Relaxed point defects in CuGa5S8 (P-42m)

Each is one defect in a periodic cell, named by the atoms that it adds and removes. Nearby atoms may have rearranged, and its site needn't be the most stable one. Unless it was free, the lattice is the bulk crystal's, which may come from another functional.

One S vacancy (Cu4Ga20S31, charge +2), relaxed in r2SCAN+rVV10:
55
Lattice="10.3487 0 0 0 10.3487 0 0 0 10.5816" pbc="T T T"
S 3.788 3.77 1.24
S 8.996 3.869 1.241
S 6.515 6.502 1.202
S 3.888 8.99 1.24
S 6.529 1.339 1.26
S 1.356 6.511 1.254
S 9.178 9.167 1.342
Ga 5.215 2.624 2.534
Ga 2.642 5.198 2.531
Ga 7.764 0.031 2.586
Ga 7.72 5.228 2.571
Ga 5.249 7.721 2.572
Ga 0.051 7.75 2.578
Ga 2.975 9.981 2.937
Ga 9.991 2.991 2.952
S 3.954 1.301 4.041
S 6.382 3.977 4.035
S 3.963 6.402 4.016
S 9.116 6.426 4.005
S 6.418 9.132 4.029
S 9.113 1.277 4.098
S 1.293 3.98 4.062
S 1.255 9.124 4.108
Ga 7.761 7.762 5.293
Ga 2.568 2.572 5.37
Ga 7.685 2.618 5.357
Ga 2.602 7.687 5.356
S 1.208 1.201 6.536
S 6.345 1.217 6.524
S 9.105 3.957 6.521
S 1.216 6.352 6.546
S 6.403 6.394 6.508
S 3.961 9.093 6.514
S 9.122 9.123 6.515
S 3.935 3.943 6.552
Ga 7.734 -0.001 7.96
Ga 5.151 2.581 8.02
Ga 10.327 2.588 7.973
Ga 2.582 5.156 8.033
Ga 7.757 5.198 7.984
Ga 5.185 7.737 7.982
Ga 10.341 7.746 7.973
Ga 2.612 10.339 7.969
S 3.803 1.332 9.32
S 8.928 1.398 9.286
S 1.307 3.809 9.307
S 6.508 3.848 9.275
S 3.829 6.523 9.308
S 8.985 6.544 9.307
S 1.4 8.956 9.267
S 6.515 9.003 9.276
Cu 10.11 10.107 10.143
Cu 5.211 -0.001 10.542
Cu 0.004 5.201 10.544
Cu 5.143 5.127 10.563

One S vacancy (Cu4Ga20S31, charge -2), loosely relaxed in r2SCAN+rVV10:
55
Lattice="10.3487 0 0 0 10.3487 0 0 0 10.5816" pbc="T T T"
Cu 10.32 5.246 0.036
S 6.529 1.29 1.212
S 3.848 8.973 1.231
S 1.312 1.284 1.269
S 3.882 3.86 1.294
S 9.066 3.851 1.349
S 6.525 6.49 1.317
S 9.08 8.975 1.313
S 1.355 6.451 1.408
Ga 5.227 2.564 2.541
Ga 2.648 10.344 2.547
Ga 0.076 2.577 2.64
Ga 7.787 5.17 2.639
Ga 5.165 7.753 2.593
Ga 7.782 10.329 2.56
Ga 2.595 5.058 2.707
Ga 0.051 7.763 2.673
S 4.076 1.161 3.912
S 9.12 1.223 4.041
S 6.412 9.125 4.037
S 6.424 3.926 4.061
S 3.953 6.407 4.055
S 9.132 6.405 4.099
S 1.278 9.169 4.074
S 1.344 3.734 4.17
Ga 7.799 2.59 5.337
Ga 2.643 7.799 5.331
Ga 7.759 7.784 5.309
Ga 2.616 2.076 5.529
S 6.404 1.252 6.548
S 3.899 3.901 6.494
S 1.24 6.413 6.503
S 6.439 6.405 6.539
S 3.894 9.177 6.534
S 9.106 9.166 6.54
S 9.194 3.827 6.61
Ga 2.071 0.723 7.671
Ga 5.078 7.808 7.91
Ga 7.73 0.02 8.042
Ga 5.148 2.658 7.98
Ga 2.577 5.128 7.97
Ga 7.85 5.156 7.964
Ga 0.048 7.803 7.964
Ga 0.153 2.283 8.125
S 1.369 9.229 9.042
S 3.767 1.393 9.186
S 1.269 3.944 9.326
S 6.516 3.896 9.272
S 3.808 6.516 9.261
S 9.026 6.576 9.281
S 6.445 8.99 9.259
S 8.837 1.354 9.449
Cu 5.103 0.028 10.476
Cu 5.176 5.21 10.548
Cu 10.33 10.297 10.483

One S vacancy (Cu4Ga20S31, charge +1, atomic moments summing to 0.8 μB), relaxed in r2SCAN+rVV10:
55
Lattice="10.3487 0 0 0 10.3487 0 0 0 10.5816" pbc="T T T"
Cu 5.163 5.139 0.016
Cu 10.336 5.14 0.041
Cu 5.133 10.332 0.045
S 6.507 1.318 1.293
S 9.204 3.684 1.347
S 3.803 3.784 1.285
S 1.335 6.499 1.29
S 6.495 6.491 1.292
S 9.089 9.078 1.32
S 3.688 9.21 1.367
Ga 7.777 0.006 2.632
Ga 2.254 0.338 2.598
Ga 0.354 2.251 2.568
Ga 5.162 2.579 2.618
Ga 2.585 5.139 2.611
Ga 7.825 5.11 2.555
Ga 0.028 7.771 2.627
Ga 5.123 7.823 2.561
S 3.897 1.25 4.049
S 1.23 3.904 4.044
S 6.42 3.952 4.027
S 3.928 6.432 4.01
S 9.117 6.401 4.026
S 6.387 9.132 4.049
S 9.129 1.199 4.058
S 1.178 9.135 4.089
Ga 2.631 2.645 5.334
Ga 7.79 2.593 5.264
Ga 2.585 7.784 5.279
Ga 7.755 7.756 5.277
S 1.25 1.247 6.524
S 6.402 1.246 6.505
S 9.129 3.953 6.526
S 1.249 6.4 6.533
S 3.968 9.117 6.52
S 9.108 9.108 6.547
S 3.977 3.994 6.567
S 6.415 6.407 6.55
Ga 2.609 0.01 7.952
Ga 7.744 0.012 7.965
Ga 0.006 2.588 7.963
Ga 5.196 2.596 7.987
Ga 2.601 5.2 8.018
Ga 7.774 5.172 7.993
Ga 0.009 7.749 7.972
Ga 5.165 7.756 7.996
S 3.823 1.358 9.286
S 8.965 1.394 9.291
S 1.334 3.828 9.293
S 6.515 3.849 9.305
S 3.836 6.533 9.343
S 9.02 6.52 9.318
S 1.392 8.988 9.269
S 6.491 9.04 9.296
Cu 10.112 10.11 10.231

One S vacancy (Cu4Ga20S31, charge -1, atomic moments summing to 0.6 μB), relaxed in r2SCAN+rVV10:
55
Lattice="10.3487 0 0 0 10.3487 0 0 0 10.5816" pbc="T T T"
Cu 10.343 5.192 0.01
S 3.838 8.987 1.242
S 1.32 1.303 1.285
S 6.51 1.296 1.262
S 3.869 3.843 1.313
S 9.058 3.828 1.341
S 6.516 6.49 1.301
S 9.064 8.983 1.296
S 1.359 6.417 1.391
Ga 5.192 2.552 2.592
Ga 7.765 5.152 2.615
Ga 0.034 7.743 2.632
Ga 5.163 7.751 2.581
Ga 2.623 10.34 2.566
Ga 7.781 10.324 2.578
Ga 0.056 2.568 2.652
Ga 2.597 5.053 2.724
S 3.999 1.167 3.991
S 6.403 9.118 4.037
S 9.122 1.215 4.06
S 6.405 3.933 4.065
S 3.958 6.405 4.062
S 9.115 6.398 4.067
S 1.246 9.146 4.06
S 1.308 3.748 4.204
Ga 7.785 2.595 5.316
Ga 2.618 7.786 5.299
Ga 7.749 7.768 5.295
Ga 2.572 2.187 5.573
S 6.405 1.256 6.545
S 3.914 3.902 6.514
S 1.243 6.421 6.515
S 3.907 9.164 6.515
S 9.102 9.152 6.522
S 9.157 3.892 6.569
S 6.411 6.425 6.56
Ga 2.358 0.51 7.603
Ga 7.738 0.013 8.011
Ga 0.11 2.391 7.993
Ga 5.19 2.657 7.999
Ga 2.583 5.144 7.972
Ga 7.83 5.198 7.979
Ga 0.048 7.824 7.957
Ga 5.086 7.817 7.969
S 1.354 9.29 9.036
S 3.811 1.375 9.201
S 1.299 3.873 9.288
S 6.527 3.913 9.295
S 3.779 6.533 9.289
S 9.061 6.578 9.292
S 6.474 9.007 9.278
S 8.922 1.36 9.355
Cu 5.133 0.021 10.509
Cu 10.327 10.322 10.531
Cu 5.147 5.203 10.559

One S vacancy (Cu4Ga20S31, charge -3, atomic moments summing to 0.6 μB), relaxed in r2SCAN+rVV10:
55
Lattice="10.3487 0 0 0 10.3487 0 0 0 10.5816" pbc="T T T"
S 6.577 1.324 1.227
S 1.304 1.288 1.283
S 3.9 3.885 1.272
S 9.02 3.866 1.288
S 1.353 6.531 1.29
S 6.525 6.512 1.323
S 3.869 9.007 1.272
S 9.038 8.997 1.335
Ga 7.792 0.026 2.6
Ga 2.68 0.058 2.593
Ga 5.198 2.547 2.551
Ga 0.078 2.66 2.598
Ga 2.571 5.131 2.606
Ga 7.787 5.174 2.629
Ga 0.068 7.783 2.631
Ga 5.181 7.775 2.614
S 3.998 1.27 3.965
S 9.142 1.272 4.039
S 1.262 3.947 4.026
S 6.419 3.938 4.048
S 3.937 6.428 4.04
S 9.133 6.441 4.07
S 1.279 9.17 4.068
S 6.412 9.156 4.065
Ga 7.797 2.618 5.332
Ga 2.632 7.806 5.337
Ga 7.772 7.799 5.309
Ga 2.155 1.983 5.611
S 6.42 1.249 6.544
S 3.798 3.793 6.502
S 1.256 6.411 6.521
S 6.424 6.411 6.509
S 9.138 9.162 6.549
S 9.187 3.862 6.578
S 3.897 9.171 6.578
Ga 2.213 0.407 7.848
Ga 7.829 5.13 7.912
Ga 5.125 7.793 7.915
Ga 7.759 0.041 8.042
Ga 0.316 2.226 7.98
Ga 5.103 2.621 7.969
Ga 2.616 5.097 7.976
Ga 0.036 7.762 7.985
S 6.496 3.879 9.228
S 1.338 9.046 9.24
S 3.855 1.325 9.291
S 1.294 3.919 9.314
S 3.841 6.513 9.255
S 8.987 6.537 9.259
S 6.494 8.986 9.255
S 8.931 1.365 9.382
Cu 5.214 5.213 10.538
Cu 5.198 10.34 10.548
Cu 10.314 10.302 10.527
Cu 10.326 5.229 10.58

One Ga vacancy (Cu4Ga19S32, charge -3), relaxed in r2SCAN+rVV10:
55
Lattice="10.3487 0 0 0 10.3487 0 0 0 10.5816" pbc="T T T"
Cu 10.332 5.19 0.004
Cu 5.198 10.323 0.018
S 1.301 1.288 1.295
S 6.518 1.335 1.295
S 9.007 3.833 1.276
S 3.887 3.871 1.295
S 1.34 6.516 1.277
S 6.514 6.507 1.324
S 3.838 9.005 1.296
S 9.015 9.009 1.324
Ga 7.769 0.026 2.612
Ga 2.682 0.093 2.642
Ga 5.082 2.491 2.642
Ga 0.102 2.681 2.621
Ga 2.495 5.072 2.62
Ga 7.76 5.133 2.609
Ga 0.04 7.764 2.609
Ga 5.147 7.753 2.612
S 9.124 1.264 4.029
S 3.91 6.399 4.03
S 9.113 6.409 4.047
S 3.881 1.293 4.066
S 1.242 3.934 4.053
S 6.392 3.931 4.054
S 1.243 9.13 4.053
S 6.391 9.13 4.067
Ga 7.762 2.589 5.289
Ga 2.585 7.761 5.29
Ga 7.76 7.764 5.287
S 1.275 1.247 6.525
S 6.404 1.255 6.548
S 3.926 3.9 6.524
S 9.132 3.909 6.546
S 1.265 6.391 6.547
S 6.411 6.404 6.53
S 3.919 9.119 6.547
S 9.119 9.112 6.53
Ga 7.764 0.033 7.974
Ga 2.505 0.092 7.96
Ga 0.101 2.475 7.952
Ga 5.082 2.671 7.959
Ga 2.699 5.072 7.953
Ga 7.773 5.137 7.972
Ga 0.037 7.749 7.973
Ga 5.14 7.758 7.974
S 3.861 1.314 9.311
S 8.991 1.35 9.312
S 6.521 3.835 9.296
S 1.294 3.879 9.274
S 3.823 6.531 9.312
S 8.996 6.525 9.267
S 1.339 9.001 9.295
S 6.503 9.019 9.253
Cu 5.202 5.19 10.553
Cu 10.333 10.32 10.552

One interstitial S atom (Cu4Ga20S33, charge -2), loosely relaxed in r2SCAN+rVV10:
57
Lattice="10.3487 0 0 0 10.3487 0 0 0 10.5816" pbc="T T T"
Cu 0.075 0.081 0.024
Cu 5.273 5.273 0.005
Cu 10.29 5.204 0.06
Cu 5.218 10.282 0.053
S 1.64 1.634 0.564
S 6.54 1.313 1.305
S 9.001 3.787 1.301
S 3.94 3.92 1.267
S 1.326 6.528 1.301
S 6.57 6.573 1.336
S 3.786 9.01 1.303
S 9.164 9.157 1.475
Ga 2.659 0.405 2.226
Ga 0.426 2.689 2.199
Ga 5.28 2.68 2.582
Ga 7.807 5.169 2.628
Ga 2.689 5.261 2.573
Ga 5.171 7.815 2.627
Ga 7.773 0.084 2.746
Ga 0.107 7.778 2.743
S 0.888 0.926 3.496
S 4.101 1.283 3.94
S 1.274 4.123 3.945
S 6.338 4.085 4.078
S 4.073 6.351 4.055
S 9.102 6.384 4.082
S 6.359 9.113 4.103
S 8.75 1.272 4.344
S 1.304 8.786 4.326
Ga 2.308 2.319 4.955
Ga 7.742 7.748 5.296
Ga 7.483 2.638 5.403
Ga 2.64 7.495 5.406
S 3.795 3.806 6.491
S 6.23 1.207 6.634
S 9.022 3.907 6.571
S 1.208 6.245 6.636
S 6.401 6.387 6.574
S 3.921 9.015 6.583
S 9.088 9.08 6.565
S 1.198 1.182 6.673
Ga 5.07 2.625 7.982
Ga 10.294 2.563 8.021
Ga 2.619 5.073 7.998
Ga 7.766 5.178 8.035
Ga 5.177 7.74 8.038
Ga 10.344 7.713 7.992
Ga 2.59 10.307 8.033
Ga 7.708 10.34 7.979
S 3.918 1.25 9.297
S 8.939 1.313 9.316
S 6.458 3.849 9.278
S 1.218 3.915 9.28
S 3.818 6.483 9.311
S 8.967 6.549 9.347
S 1.298 8.977 9.308
S 6.531 8.974 9.329

One interstitial S atom (Cu4Ga20S33, charge -1, atomic moments summing to 0.7 μB), relaxed in r2SCAN+rVV10:
57
Lattice="10.3487 0 0 0 10.3487 0 0 0 10.5816" pbc="T T T"
Cu 10.293 5.204 0.038
Cu 5.141 10.346 0.045
S 1.528 1.708 0.747
S 6.536 1.318 1.268
S 9.003 3.82 1.298
S 3.941 3.929 1.279
S 1.33 6.498 1.325
S 6.565 6.574 1.309
S 3.79 8.953 1.262
S 9.173 9.143 1.411
Ga 2.864 0.434 2.147
Ga 0.164 2.554 2.467
Ga 5.336 2.728 2.561
Ga 2.629 5.183 2.61
Ga 7.781 5.178 2.608
Ga 5.19 7.8 2.614
Ga 7.768 0.046 2.671
Ga 0.058 7.742 2.7
S 1.107 0.601 3.488
S 4.189 1.293 3.911
S 1.248 3.988 4.024
S 4.006 6.389 4.049
S 8.86 1.417 4.113
S 6.337 4.116 4.092
S 9.085 6.367 4.067
S 6.389 9.129 4.086
S 1.029 8.721 4.492
Ga 2.414 2.273 5.016
Ga 7.747 7.742 5.301
Ga 7.568 2.675 5.363
Ga 2.648 7.577 5.417
S 3.824 3.795 6.477
S 1.175 1.177 6.649
S 6.318 1.222 6.589
S 9.057 3.936 6.571
S 1.229 6.273 6.632
S 6.389 6.401 6.572
S 3.936 9.08 6.565
S 9.037 9.104 6.6
Ga 5.1 2.616 7.967
Ga 10.303 2.58 8.023
Ga 2.624 5.061 7.983
Ga 7.758 5.188 8.033
Ga 10.343 7.723 7.994
Ga 5.163 7.752 8.033
Ga 2.574 10.318 8.028
Ga 7.703 10.346 8.029
S 3.842 1.32 9.305
S 8.947 1.343 9.328
S 6.466 3.843 9.278
S 1.248 3.895 9.299
S 3.809 6.481 9.294
S 8.964 6.557 9.346
S 1.306 8.986 9.311
S 6.474 9.008 9.345
Cu 0.106 0.124 10.579
Cu 5.26 5.267 10.565

One interstitial Ga atom (Cu4Ga21S32, charge +3), loosely relaxed in r2SCAN+rVV10:
57
Lattice="10.3487 0 0 0 10.3487 0 0 0 10.5816" pbc="T T T"
Ga 2.628 2.55 0.022
Cu 10.329 5.196 0.108
Cu 5.275 10.247 0.105
S 1.304 1.224 1.339
S 6.59 1.297 1.298
S 9.018 3.797 1.305
S 3.954 3.873 1.339
S 1.38 6.506 1.306
S 6.55 6.467 1.313
S 3.879 8.934 1.3
S 9.058 8.975 1.312
Ga 7.798 5.158 2.634
Ga 0.021 7.729 2.633
Ga 5.246 7.721 2.631
Ga 7.804 10.28 2.63
Ga 5.316 2.477 2.678
Ga 10.31 2.628 2.677
Ga 2.549 5.215 2.678
Ga 2.701 10.212 2.677
S 3.976 1.202 4.067
S 9.169 1.192 4.074
S 1.248 3.928 4.097
S 6.422 3.926 4.098
S 3.984 6.357 4.074
S 9.158 6.37 4.081
S 1.253 9.103 4.099
S 6.426 9.101 4.099
Ga 2.621 2.557 5.314
Ga 7.803 2.553 5.314
Ga 2.624 7.722 5.317
Ga 7.797 7.729 5.323
S 1.275 1.2 6.573
S 6.444 1.181 6.555
S 3.978 3.902 6.574
S 9.164 3.911 6.569
S 1.264 6.362 6.57
S 6.44 6.358 6.561
S 3.996 9.085 6.554
S 9.167 9.086 6.561
Ga 10.298 2.476 7.975
Ga 5.308 2.614 7.957
Ga 2.702 5.23 7.973
Ga 7.806 5.167 8.024
Ga 0.01 7.721 8.025
Ga 5.234 7.718 8.018
Ga 2.562 10.219 7.957
Ga 7.807 10.29 8.02
S 3.959 1.218 9.31
S 6.572 3.805 9.336
S 1.288 3.891 9.319
S 1.372 8.955 9.337
S 6.552 8.972 9.329
S 8.996 1.326 9.362
S 3.851 6.53 9.363
S 9.027 6.499 9.358
Cu 5.264 5.195 10.524
Cu 10.33 10.263 10.525

One interstitial Ga atom (Cu4Ga21S32, charge +1), relaxed in r2SCAN+rVV10:
57
Lattice="10.3487 0 0 0 10.3487 0 0 0 10.5816" pbc="T T T"
Cu 10.247 5.275 0.052
Ga 1.844 3.327 0.648
S 6.559 1.285 1.255
S 8.978 3.82 1.287
S 1.355 6.541 1.289
S 6.578 6.534 1.289
S 8.986 8.943 1.29
S 3.892 8.96 1.255
S 1.186 1.03 1.393
S 4.139 3.985 1.393
Ga 5.316 2.513 2.628
Ga 10.33 2.596 2.62
Ga 2.579 5.19 2.626
Ga 7.76 5.162 2.612
Ga 5.226 7.747 2.6
Ga 0.012 7.762 2.612
Ga 2.66 10.202 2.625
Ga 7.777 10.302 2.597
S 3.965 1.205 4
S 9.103 1.215 4.052
S 1.249 3.92 4.081
S 6.396 3.943 4.082
S 3.96 6.422 4.051
S 9.133 6.391 4.051
S 1.234 9.122 4.085
S 6.41 9.118 4.077
Ga 2.626 2.549 5.275
Ga 7.735 2.562 5.286
Ga 7.774 7.745 5.291
Ga 2.613 7.785 5.292
S 1.28 1.167 6.496
S 6.397 1.198 6.539
S 4.01 3.893 6.497
S 9.116 3.912 6.475
S 1.255 6.405 6.476
S 6.41 6.386 6.521
S 3.974 9.131 6.539
S 9.132 9.112 6.519
Ga 10.306 2.489 7.843
Ga 2.686 5.218 7.84
Ga 5.198 2.56 8.006
Ga 7.788 5.163 7.957
Ga 0.006 7.734 7.957
Ga 5.201 7.754 7.973
Ga 2.611 10.327 8.008
Ga 7.766 10.317 7.978
S 1.138 4.039 9.005
S 9.033 1.322 9.27
S 3.768 1.406 9.343
S 6.572 3.802 9.269
S 3.852 6.488 9.272
S 8.95 6.57 9.277
S 1.369 8.95 9.269
S 6.48 9.036 9.289
Cu 5.332 5.241 10.465
Cu 10.277 10.188 10.463
Cu 5.148 0.025 10.561

One interstitial Ga atom (Cu4Ga21S32, charge +2, atomic moments summing to 0.7 μB), relaxed in r2SCAN+rVV10:
57
Lattice="10.3487 0 0 0 10.3487 0 0 0 10.5816" pbc="T T T"
Ga 2.5 2.674 0.023
Cu 10.295 5.226 0.055
Cu 5.227 10.294 0.076
S 6.546 1.326 1.286
S 9.008 3.826 1.282
S 1.346 6.514 1.282
S 6.526 6.511 1.278
S 3.846 8.976 1.285
S 9.01 8.995 1.278
S 1.24 1.178 1.39
S 3.995 3.934 1.391
Ga 7.762 5.18 2.596
Ga 5.209 7.751 2.603
Ga 10.341 7.76 2.597
Ga 7.772 10.312 2.603
Ga 5.288 2.526 2.677
Ga 10.281 2.624 2.66
Ga 2.548 5.241 2.66
Ga 2.646 10.234 2.678
S 3.945 1.228 4.049
S 9.12 6.4 4.041
S 9.117 1.218 4.06
S 1.223 3.95 4.065
S 6.395 3.974 4.077
S 3.956 6.404 4.06
S 1.198 9.127 4.077
S 6.389 9.132 4.067
Ga 2.59 2.582 5.29
Ga 7.753 2.596 5.284
Ga 2.576 7.768 5.283
Ga 7.762 7.761 5.282
S 1.237 1.218 6.527
S 6.404 1.21 6.517
S 3.955 3.936 6.527
S 9.114 3.96 6.502
S 1.213 6.407 6.502
S 6.411 6.396 6.525
S 3.962 9.116 6.517
S 9.126 9.111 6.525
Ga 10.244 2.532 7.892
Ga 5.251 2.626 7.929
Ga 2.642 5.278 7.892
Ga 2.547 10.27 7.928
Ga 7.776 5.195 7.983
Ga 10.327 7.746 7.983
Ga 5.199 7.756 7.98
Ga 7.765 10.323 7.979
S 1.178 3.995 9.128
S 3.913 1.26 9.265
S 8.981 1.349 9.302
S 6.534 3.833 9.288
S 3.825 6.541 9.302
S 8.973 6.548 9.321
S 1.34 8.988 9.287
S 6.511 9.011 9.294
Cu 5.234 5.218 10.496
Cu 10.304 10.288 10.496

S in place of one Cu atom (Cu3Ga20S33, charge +1), loosely relaxed in r2SCAN+rVV10:
56
Lattice="10.3487 0 0 0 10.3487 0 0 0 10.5816" pbc="T T T"
S 10.011 0.337 0.612
S 3.827 3.797 1.237
S 1.367 6.476 1.244
S 6.549 6.52 1.238
S 3.871 8.98 1.243
S 6.523 1.303 1.274
S 9.043 3.824 1.274
S 1.323 1.322 1.517
S 9.026 9.026 1.515
Ga 5.195 2.593 2.546
Ga 7.755 5.152 2.546
Ga 2.624 5.149 2.562
Ga 5.195 7.723 2.563
Ga 7.648 0.069 2.748
Ga 10.277 2.699 2.748
Ga 0.143 7.635 2.683
Ga 2.714 10.205 2.683
S 3.972 1.245 4.019
S 6.366 3.981 4.008
S 3.964 6.382 4.009
S 9.103 6.376 4.018
S 9.081 1.265 4.114
S 1.264 4.001 4.088
S 1.263 9.085 4.1
S 6.346 9.082 4.088
Ga 2.618 2.592 5.292
Ga 7.695 2.651 5.309
Ga 2.641 7.704 5.334
Ga 7.754 7.728 5.293
S 1.258 1.213 6.464
S 6.33 1.242 6.451
S 3.966 3.946 6.523
S 9.105 4.016 6.451
S 1.238 6.358 6.5
S 6.4 6.379 6.523
S 3.988 9.106 6.499
S 9.135 9.088 6.464
Ga 0.013 2.608 7.846
Ga 7.736 10.33 7.845
Ga 5.166 2.574 7.986
Ga 2.599 5.166 7.979
Ga 7.772 5.181 7.986
Ga 0.031 7.749 7.953
Ga 5.178 7.746 7.98
Ga 2.599 10.318 7.951
S 8.852 1.491 9.044
S 1.321 3.803 9.233
S 1.38 8.97 9.185
S 6.542 9.024 9.234
S 3.822 1.322 9.285
S 6.484 3.862 9.271
S 3.818 6.526 9.297
S 9.025 6.525 9.284
Cu 0.023 5.145 10.529
Cu 5.202 10.324 10.529
Cu 5.163 5.183 10.554

S in place of one Ga atom (Cu4Ga19S33, charge +1), relaxed in r2SCAN+rVV10:
56
Lattice="10.3487 0 0 0 10.3487 0 0 0 10.5816" pbc="T T T"
Cu 5.215 0.003 0
S 1.157 1.416 1.148
S 9.156 3.802 1.08
S 6.555 1.327 1.307
S 3.808 3.827 1.303
S 1.349 6.467 1.324
S 6.511 6.468 1.273
S 9.006 9.037 1.328
S 3.816 9.067 1.274
S 10.296 2.6 2.312
Ga 2.567 0.018 2.633
Ga 5.184 2.582 2.564
Ga 7.768 5.147 2.603
Ga 0.01 7.756 2.587
Ga 5.167 7.765 2.595
Ga 7.747 0 2.7
Ga 2.596 5.137 2.692
S 3.905 1.27 4.018
S 6.436 3.914 4.026
S 3.97 6.441 4.049
S 9.126 6.385 4.023
S 1.197 9.146 4.054
S 6.35 9.087 4.075
S 9.03 1.01 4.259
S 1.311 4.145 4.266
Ga 7.748 2.507 5.302
Ga 2.609 2.67 5.312
Ga 7.744 7.733 5.288
Ga 2.595 7.782 5.289
S 1.272 1.236 6.508
S 9.089 3.934 6.51
S 6.404 6.382 6.547
S 3.945 9.128 6.544
S 6.323 1.231 6.563
S 4.02 3.951 6.576
S 1.235 6.451 6.562
S 9.107 9.077 6.551
Ga 10.347 2.58 7.912
Ga 7.715 10.337 7.944
Ga 2.606 0.029 7.984
Ga 2.631 5.199 7.958
Ga 7.765 5.156 7.986
Ga 5.17 7.754 7.988
Ga 10.338 7.77 8.023
Ga 5.179 2.591 8.056
S 8.967 1.362 9.231
S 1.358 3.827 9.214
S 6.523 3.855 9.337
S 3.815 6.542 9.319
S 8.98 6.521 9.328
S 1.346 9.045 9.307
S 6.507 9.009 9.291
S 3.82 1.344 9.352
Cu 0.102 5.229 10.477
Cu 10.249 10.312 10.498
Cu 5.136 5.166 10.577

Cu in place of one S atom (Cu5Ga20S31, charge +1), loosely relaxed in r2SCAN+rVV10:
56
Lattice="10.3487 0 0 0 10.3487 0 0 0 10.5816" pbc="T T T"
Cu 5.141 5.115 0.021
Cu 10.264 5.187 0.029
Cu 5.167 10.265 0.038
Cu 0.364 0.372 0.465
Cu 2.157 2.19 0.463
S 8.967 3.784 1.23
S 3.79 8.952 1.238
S 6.485 1.285 1.291
S 3.767 3.755 1.321
S 1.308 6.476 1.293
S 6.463 6.45 1.336
S 9.159 9.139 1.283
Ga 0.116 2.36 2.22
Ga 2.396 0.097 2.263
Ga 5.174 2.493 2.644
Ga 7.762 5.105 2.614
Ga 2.5 5.15 2.646
Ga 0.006 7.75 2.615
Ga 5.13 7.756 2.618
Ga 7.756 10.323 2.611
S 3.805 1.139 3.931
S 1.126 3.782 3.918
S 9.153 1.215 3.964
S 9.105 6.398 4.039
S 1.2 9.168 3.997
S 6.372 3.896 4.085
S 3.877 6.387 4.072
S 6.393 9.113 4.063
Ga 2.515 2.52 5.224
Ga 7.818 2.55 5.262
Ga 2.535 7.81 5.278
Ga 7.759 7.751 5.305
S 3.861 3.882 6.515
S 6.395 6.383 6.538
S 1.207 1.201 6.572
S 6.449 1.214 6.569
S 9.137 3.918 6.574
S 1.209 6.46 6.622
S 3.916 9.122 6.574
S 9.118 9.122 6.562
Ga 10.317 2.536 8.021
Ga 5.155 2.589 7.973
Ga 2.593 5.16 8.013
Ga 7.758 5.169 8.003
Ga 5.165 7.734 8
Ga 2.555 10.323 8.024
Ga 10.316 7.816 8.092
Ga 7.795 10.335 8.06
S 6.473 3.828 9.29
S 3.815 6.497 9.334
S 8.959 6.534 9.346
S 6.492 9.001 9.305
S 3.81 1.318 9.363
S 9.084 1.299 9.427
S 1.283 3.818 9.373
S 1.278 9.133 9.428

Cu in place of one S atom (Cu5Ga20S31, charge -1), loosely relaxed in r2SCAN+rVV10:
56
Lattice="10.3487 0 0 0 10.3487 0 0 0 10.5816" pbc="T T T"
Cu 5.101 5.116 0.038
Cu 10.308 5.189 0.032
Cu 5.186 10.314 0.034
Cu 0.393 0.386 0.571
Cu 2.138 2.161 0.605
S 8.877 3.909 1.23
S 3.94 8.849 1.226
S 6.492 1.307 1.326
S 3.737 3.748 1.336
S 6.457 6.446 1.329
S 1.315 6.485 1.323
S 9.188 9.184 1.313
Ga 2.465 0.082 1.972
Ga 0.115 2.465 2.111
Ga 7.732 5.142 2.619
Ga 5.187 7.729 2.638
Ga 0.034 7.787 2.649
Ga 7.799 0.031 2.656
Ga 5.151 2.499 2.676
Ga 2.502 5.153 2.689
S 3.807 1.149 3.933
S 9.142 1.302 3.994
S 1.149 3.907 4.035
S 9.09 6.422 4.043
S 1.275 9.156 3.987
S 6.361 3.917 4.097
S 3.924 6.382 4.088
S 6.414 9.122 4.072
Ga 2.543 2.554 5.195
Ga 7.788 2.547 5.274
Ga 2.552 7.802 5.257
Ga 7.774 7.778 5.314
S 3.908 3.875 6.526
S 9.144 9.126 6.542
S 1.239 1.227 6.563
S 6.442 1.203 6.578
S 9.108 3.929 6.575
S 1.227 6.422 6.561
S 6.414 6.408 6.557
S 3.924 9.108 6.581
Ga 10.328 2.548 8.005
Ga 5.171 2.557 7.983
Ga 2.598 5.144 7.971
Ga 7.76 5.165 8.025
Ga 0.018 7.78 8.033
Ga 5.168 7.75 8.018
Ga 2.557 10.324 8.03
Ga 7.824 10.341 8.041
S 1.296 3.832 9.337
S 6.453 3.844 9.301
S 3.803 6.489 9.31
S 8.995 6.536 9.314
S 6.511 9.021 9.299
S 3.814 1.329 9.358
S 9.095 1.301 9.391
S 1.255 9.109 9.367

Cu in place of one S atom (Cu5Ga20S31, charge -3), loosely relaxed in r2SCAN+rVV10:
56
Lattice="10.3487 0 0 0 10.3487 0 0 0 10.5816" pbc="T T T"
S 6.558 1.329 1.215
S 3.88 3.861 1.246
S 1.335 6.49 1.238
S 1.304 1.313 1.331
S 8.99 3.874 1.296
S 6.506 6.523 1.319
S 3.852 9.04 1.34
S 9.044 9.007 1.326
Ga 5.219 2.58 2.539
Ga 2.595 5.17 2.55
Ga 7.787 0.027 2.576
Ga 0.051 2.689 2.604
Ga 7.793 5.221 2.637
Ga 0.118 7.811 2.611
Ga 5.198 7.796 2.636
Ga 2.669 0.099 2.664
S 4.018 1.337 3.995
S 9.112 1.296 4.04
S 6.405 3.969 4.031
S 1.223 4.075 3.984
S 3.92 6.443 4.025
S 9.146 6.482 4.054
S 6.436 9.173 4.075
S 1.27 9.238 4.165
Ga 7.758 2.646 5.33
Ga 7.833 7.849 5.333
Ga 2.182 2.269 5.361
Ga 2.641 7.818 5.363
Cu 0.824 0.602 6.181
S 3.798 3.81 6.463
S 9.103 3.97 6.52
S 6.465 6.435 6.501
S 6.431 1.237 6.554
S 1.252 6.453 6.563
S 4.046 9.071 6.57
S 9.214 9.229 6.614
Ga 0.154 2.224 7.773
Ga 2.29 10.325 7.832
Ga 5.038 2.555 7.948
Ga 7.778 5.127 7.919
Ga 2.587 5.074 7.968
Ga 5.2 7.728 7.959
Ga 7.767 0.073 8.105
Ga 0.047 7.759 8.105
S 3.762 1.247 9.228
S 1.247 3.811 9.206
S 6.437 3.839 9.199
S 3.845 6.471 9.248
S 8.951 6.496 9.29
S 6.507 8.99 9.3
S 8.945 1.4 9.421
S 1.377 8.896 9.464
Cu 5.144 0.003 10.546
Cu 10.343 5.14 10.53
Cu 10.339 10.332 10.534
Cu 5.22 5.195 10.551
